Relaxed surfaces of TeGaSi (P63mc)

Miller indices refer to the conventional cell with roughly a = 4.0 Å, c = 23.4 Å. A slab's termination, or an adsorbate's site, needn't be the most stable one. Unless it was free, the lattice is the bulk crystal's, which may come from another functional.

A (0001) slab (4 Ga, 4 Si and 4 Te atoms), relaxed in r2SCAN+D4 with the first 4 atoms held:
12
Lattice="3.9839 0 0 -1.9919 3.4502 0 0 0 34.0206" pbc="T T F"
Ga 0 0 13.913
Te 1.992 1.15 15.201
Te 0 2.3 18.819
Ga 1.992 1.15 20.109
Te 1.992 1.15 7.13
Ga 0 2.3 8.42
Si 0 2.3 10.807
Si 0 0 11.525
Si 1.992 1.15 22.496
Si 0 0 23.214
Ga 0 0 25.602
Te 0 2.3 26.891

A (10-10) slab (16 Ga, 16 Si and 16 Te atoms), relaxed in r2SCAN+D4:
48
Lattice="3.9839 0 0 0 23.3783 0 0 0 28.0606" pbc="T T F"
Te 1.992 8.445 7.623
Si 0 19.446 7.6
Te 1.992 1.692 7.977
Ga 0 6.793 8.083
Si 1.992 18.343 8.363
Ga 1.992 16.05 8.596
Te 0 14.379 9
Ga 0 2.695 9.204
Te 0 21.398 9.422
Si 0 5.055 9.704
Ga 1.992 8.218 10.437
Si 1.992 18.048 10.743
Si 1.992 5.85 10.759
Ga 1.992 20.452 10.88
Te 0 9.723 11.259
Ga 0 14.941 11.669
Te 0 1.714 11.786
Si 0 17.327 11.81
Te 1.992 13.48 12.604
Ga 1.992 2.922 13.007
Si 1.992 5.326 13.032
Te 1.992 21.692 13.24
Ga 0 8.622 13.762
Si 0 6.221 13.977
Si 0 17.91 14.083
Ga 0 20.311 14.298
Te 1.992 10.003 14.821
Si 1.992 17.015 15.029
Ga 1.992 14.611 15.053
Te 1.992 1.791 15.457
Si 0 5.638 16.251
Te 0 13.403 16.275
Ga 0 3.252 16.391
Te 0 21.412 16.802
Ga 1.992 8.763 17.18
Si 1.992 6.359 17.317
Si 1.992 17.539 17.301
Ga 1.992 19.908 17.624
Si 0 16.744 18.357
Te 0 9.709 18.639
Ga 0 14.384 18.857
Te 0 2.69 19.061
Ga 1.992 4.361 19.464
Si 1.992 6.654 19.698
Ga 0 18.482 19.977
Te 1.992 13.381 20.084
Te 1.992 20.134 20.437
Si 0 7.757 20.461

A (10-19) slab (24 Ga, 24 Si and 24 Te atoms), relaxed in r2SCAN+D4 with the first 45 atoms held:
72
Lattice="3.9839 0 0 1.9919 38.8682 0 0 0 31.4373" pbc="T T F"
Ga 1.992 13.488 11.626
Te 1.992 30.768 11.633
Ga 1.992 2.411 12.21
Si 1.992 37.087 12.378
Ga 1.992 20.467 13.248
Si 1.992 34.817 13.188
Te 1.992 9.037 13.363
Si 3.984 16.275 13.416
Ga 3.984 30.625 13.356
Si 1.992 14.924 13.533
Te 3.984 22.161 13.585
Ga 3.984 10.732 13.701
Te 3.984 28.012 13.709
Te 3.984 2.267 13.931
Ga 1.992 38.523 14.286
Si 3.984 34.331 14.453
Ga 3.984 17.711 15.323
Si 3.984 32.061 15.263
Te 3.984 6.281 15.438
Ga 1.992 27.869 15.431
Si 1.992 13.518 15.491
Si 3.984 12.168 15.609
Te 1.992 19.405 15.661
Ga 1.992 7.975 15.777
Te 1.992 25.256 15.784
Te 3.984 38.379 16.007
Ga 3.984 35.767 16.361
Si 1.992 31.574 16.528
Si 1.992 29.305 17.338
Ga 1.992 14.955 17.398
Te 1.992 3.525 17.513
Ga 3.984 25.113 17.506
Si 3.984 10.762 17.566
Si 1.992 9.411 17.684
Te 3.984 16.648 17.736
Ga 3.984 5.219 17.852
Te 3.984 22.499 17.859
Te 1.992 35.623 18.082
Ga 1.992 33.011 18.436
Si 3.984 28.818 18.604
Si 3.984 26.549 19.413
Ga 3.984 12.198 19.474
Si 1.992 8.006 19.641
Si 3.984 6.655 19.759
Te 1.992 13.892 19.811
Te 3.984 17.656 7.212
Te 1.992 36.499 7.46
Ga 3.984 0.124 8.01
Ga 1.992 19.109 8.091
Te 1.992 14.561 9.143
Si 3.984 2.073 9.214
Ga 3.984 36.164 9.254
Te 3.984 33.546 9.54
Ga 3.984 16.219 9.57
Si 3.984 21.959 9.686
Si 1.992 20.711 9.81
Si 1.992 0.995 10.181
Si 3.984 37.646 11.148
Te 3.984 11.807 11.269
Ga 3.984 23.744 11.291
Ga 1.992 33.368 11.285
Si 1.992 18.938 11.412
Te 1.992 25.325 11.449
Si 3.984 17.638 11.485
Te 3.984 32.729 20.247
Ga 3.984 30.094 20.552
Si 1.992 26.696 20.714
Ga 1.992 9.733 21.207
Te 1.992 29.026 22.008
Te 3.984 11.184 22.064
Ga 1.992 25.258 22.618
Te 3.984 24.388 23.901

A (10-11) slab (16 Ga, 16 Si and 16 Te atoms), relaxed in r2SCAN+D4 with the first 19 atoms held:
48
Lattice="3.9839 0 0 1.9919 23.6315 0 0 0 27.5641" pbc="T T F"
Te 3.984 21.002 11.3
Te 3.984 9.102 11.869
Si 1.992 17.197 11.901
Ga 1.992 2.225 12.017
Ga 1.992 19.56 12.25
Si 1.992 4.587 12.365
Ga 3.984 13.957 12.585
Si 3.984 16.319 12.934
Te 1.992 12.513 13.535
Si 3.984 5.13 13.608
Ga 3.984 7.492 13.956
Te 1.992 0.614 14.104
Te 1.992 20.498 14.713
Te 1.992 8.599 15.282
Si 3.984 16.694 15.314
Ga 3.984 1.722 15.43
Ga 3.984 19.056 15.663
Si 3.984 4.083 15.778
Ga 1.992 13.454 15.999
Te 1.993 2 6.838
Te 1.991 21.815 7.633
Ga 3.994 7.083 7.968
Te 1.999 8.822 7.954
Ga 3.985 2.686 8.264
Si 3.984 18.088 8.517
Ga 3.983 20.513 8.548
Si 3.974 4.981 9.097
Ga 1.991 14.954 9.525
Si 1.992 17.311 9.512
Te 3.983 13.286 9.923
Si 1.983 5.571 10.281
Te 3.984 1.241 10.587
Ga 1.993 7.926 10.614
Si 1.991 15.818 16.261
Si 1.993 4.581 16.955
Te 3.984 12.081 17.005
Ga 1.993 6.948 17.363
Te 3.978 0.556 17.884
Te 3.987 19.799 18.319
Ga 1.983 2.117 18.631
Si 1.987 15.78 18.654
Ga 1.996 18.137 18.692
Te 3.985 7.544 18.995
Si 2.001 4.317 19.335
Si 3.979 15.012 19.641
Ga 3.986 12.61 19.769
Si 3.992 5.225 20.331
Te 1.993 11.279 20.63
